Relaxed structures: Cmc21 ZrGeTe4(010) on C2/m As2Te3(001)

2 cells of ZrGeTe4(010) on 3 of As2Te3(001), with [100] along [010]; the film is strained by +4.6% and −4.6% in the plane and +0.5% along its normal. The learned potential PET-MAD placed the film on the substrate, for up to three pairs of terminations. DFT then relaxed up to 6 Å on each side of the interface, with the rest of the substrate held and the rest of the film rigid, and the same atoms of each slab alone.

The interface (36 As, 12 Ge, 102 Te and 12 Zr atoms), relaxed in r2SCAN+rVV10:
162
Lattice="4.0217 0 0 -2.0108 21.98 0 0 0 69.12" pbc="T T F"
As 2.025 6.978 7.432
As 0.015 14.304 7.432
As 2.025 21.631 7.432
Te 0.003 2.103 8.279
Te 2.014 9.429 8.279
Te 0.003 16.756 8.279
Te 0.014 5.908 8.869
Te 2.025 13.234 8.869
Te 0.014 20.561 8.869
As 2.007 1.299 10.248
As -0.003 8.626 10.248
As 2.008 15.953 10.248
Te 2.012 3.805 11.344
Te 0.001 11.132 11.344
Te 2.012 18.459 11.344
Te -0.002 0.297 12.001
Te 2.009 7.623 12.001
Te -0.002 14.95 12.001
As 0 2.824 13.097
As 2.011 10.151 13.097
As 0 17.477 13.097
Te 0 5.443 14.556
Te 2.011 12.769 14.556
Te 0 20.096 14.556
Te 2.011 1.92 15.028
Te 0 9.246 15.028
Te 2.011 16.573 15.028
As 2.011 4.353 16.054
As 0 11.68 16.054
As 2.011 19.006 16.054
As 0 0.545 17.308
As 2.011 7.871 17.308
As 0 15.198 17.308
Te 0 2.978 18.334
Te 2.011 10.305 18.334
Te 0 17.631 18.334
Te 0 6.782 18.806
Te 2.011 14.108 18.806
Te 0 21.435 18.806
As 2.011 2.074 20.266
As 0 9.4 20.266
As 2.011 16.727 20.266
Te 2.011 4.606 21.351
Te 0 11.933 21.351
Te 2.011 19.259 21.351
Te 0 1.101 22.001
Te 2.011 8.428 22.001
Te 0 15.755 22.001
As 0 3.634 23.086
As 2.011 10.96 23.086
As 0 18.287 23.086
Te 0 6.252 24.546
Te 2.011 13.579 24.546
Te 0 20.905 24.546
Te 2.011 2.729 25.018
Te 0 10.056 25.018
Te 2.011 17.383 25.018
As 2.011 5.163 26.044
As 0 12.489 26.044
As 2.011 19.816 26.044
As 0 1.355 27.298
As 2.011 8.681 27.298
As 0 16.008 27.298
Te 0 3.788 28.324
Te 2.011 11.114 28.324
Te 0 18.441 28.324
Te 2.011 0.265 28.796
Te 0 7.592 28.796
Te 2.011 14.918 28.796
As 2.011 2.883 30.255
As 0 10.21 30.255
As 2.011 17.537 30.255
Te 2.054 5.403 31.279
Te 1.957 20.042 31.407
Te -0.017 12.689 31.477
Te 2.017 9.191 31.946
Te 0.005 1.898 31.985
Te -0.012 16.544 31.995
As 0.036 4.418 33.022
As -0.03 19.018 33.135
As 1.989 11.625 33.177
Te 0.074 7.151 34.166
Te 1.952 14.315 34.489
Te -0.063 21.699 34.556
Te 2.07 3.659 34.971
Te -0.026 10.788 35.143
Te 1.931 18.184 35.067
As 2.087 6.18 35.685
As -0.052 13.249 35.963
As 1.944 20.606 36.006
Te -0.599 16.035 37.924
Te 0.218 4.993 38.052
Te 0.201 7.464 39.249
Te -0.692 18.478 39.16
Te 1.533 13.361 39.548
Te 2.446 2.354 39.58
Zr 1.365 16.422 40.068
Zr 2.238 5.416 40.172
Ge 0.466 2.006 41.349
Te 1.82 10.075 41.25
Ge -0.457 13.002 41.318
Te 0.806 21.069 41.251
Ge 2.046 7.522 42.045
Ge 1.059 18.503 42.022
Te -0.63 15.567 42.105
Te 0.257 4.562 42.185
Zr -0.227 10.91 43.291
Zr -1.241 21.895 43.295
Te 0.02 7.889 43.783
Te -0.985 18.879 43.783
Te 2.702 1.967 44.159
Te 1.696 12.957 44.159
Te 1.83 10.556 45.477
Te 0.825 21.546 45.477
Te 2.336 5.059 46.082
Te 1.331 16.049 46.082
Te 2.196 7.463 47.397
Te 1.191 18.453 47.397
Te 0.521 2.387 47.776
Te -0.484 13.377 47.776
Zr 0.28 5.4 48.264
Zr -0.726 16.39 48.264
Te -0.161 10.093 49.421
Te -1.166 21.083 49.421
Ge 2.553 2.028 49.532
Ge 1.548 13.018 49.532
Ge 0.042 7.528 50.198
Ge -0.963 18.518 50.198
Te 2.354 4.594 50.312
Te 1.349 15.584 50.312
Zr 1.788 10.9 51.468
Zr 0.782 21.89 51.468
Te 2.031 7.889 51.955
Te 1.026 18.879 51.955
Te 0.691 1.967 52.331
Te -0.314 12.957 52.331
Te -0.181 10.556 53.648
Te -1.186 21.546 53.648
Te 0.325 5.059 54.254
Te -0.68 16.049 54.254
Te 0.186 7.463 55.569
Te -0.82 18.453 55.569
Te 2.532 2.387 55.948
Te 1.527 13.377 55.948
Zr 2.291 5.4 56.436
Zr 1.285 16.39 56.436
Te 1.856 10.073 57.589
Te 0.85 21.063 57.589
Ge 0.54 2.007 57.69
Ge -0.465 12.997 57.69
Ge 2.019 7.503 58.365
Ge 1.014 18.493 58.365
Te 0.332 4.565 58.47
Te -0.673 15.555 58.47
Zr -0.203 10.918 59.627
Zr -1.208 21.908 59.627
Te -0.017 7.858 60.117
Te -1.022 18.848 60.117
Te 2.771 1.971 60.535
Te 1.766 12.961 60.535
Te 1.834 10.505 61.747
Te 0.829 21.495 61.747

The strained slab of Cmc21 ZrGeTe4(010) alone (12 Ge, 48 Te and 12 Zr atoms), relaxed in r2SCAN+rVV10:
72
Lattice="4.0217 0 0 -2.0108 21.98 0 0 0 38.4" pbc="T T F"
Te 0.31 5.044 7.292
Te -0.696 16.034 7.293
Te 0.252 7.484 8.518
Te -0.753 18.474 8.518
Te 2.476 2.393 8.914
Te 1.471 13.382 8.914
Zr 2.3 5.442 9.438
Zr 1.295 16.432 9.438
Te 1.802 10.096 10.586
Te 0.796 21.086 10.586
Ge 0.493 2.029 10.675
Ge -0.512 13.019 10.675
Ge 2.044 7.534 11.36
Ge 1.038 18.524 11.36
Te 0.312 4.593 11.469
Te -0.693 15.582 11.469
Zr -0.246 10.928 12.621
Zr -1.252 21.918 12.621
Te 0.007 7.907 13.111
Te -0.999 18.897 13.111
Te 2.688 1.985 13.487
Te 1.683 12.975 13.487
Te 1.817 10.574 14.805
Te 0.811 21.564 14.805
Te 2.323 5.077 15.41
Te 1.317 16.067 15.41
Te 2.183 7.481 16.725
Te 1.177 18.471 16.725
Te 0.508 2.404 17.104
Te -0.498 13.394 17.104
Zr 0.266 5.418 17.592
Zr -0.739 16.408 17.592
Te -0.174 10.11 18.749
Te -1.18 21.101 18.749
Ge 2.54 2.046 18.86
Ge 1.534 13.036 18.86
Ge 0.029 7.546 19.526
Ge -0.976 18.536 19.526
Te 2.341 4.611 19.64
Te 1.335 15.601 19.64
Zr 1.774 10.918 20.797
Zr 0.769 21.908 20.797
Te 2.018 7.907 21.283
Te 1.012 18.897 21.283
Te 0.677 1.985 21.659
Te -0.328 12.975 21.659
Te -0.194 10.574 22.977
Te -1.2 21.564 22.977
Te 0.312 5.077 23.582
Te -0.694 16.067 23.582
Te 0.172 7.481 24.897
Te -0.833 18.471 24.897
Te 2.518 2.404 25.276
Te 1.513 13.394 25.276
Zr 2.277 5.418 25.764
Zr 1.272 16.408 25.764
Te 1.842 10.091 26.917
Te 0.837 21.081 26.917
Ge 0.527 2.025 27.018
Ge -0.479 13.015 27.018
Ge 2.006 7.521 27.693
Ge 1 18.511 27.693
Te 0.318 4.583 27.798
Te -0.687 15.573 27.798
Zr -0.216 10.936 28.955
Zr -1.222 21.926 28.955
Te -0.03 7.876 29.445
Te -1.036 18.866 29.445
Te 2.758 1.989 29.863
Te 1.752 12.979 29.863
Te 1.821 10.522 31.075
Te 0.815 21.512 31.075
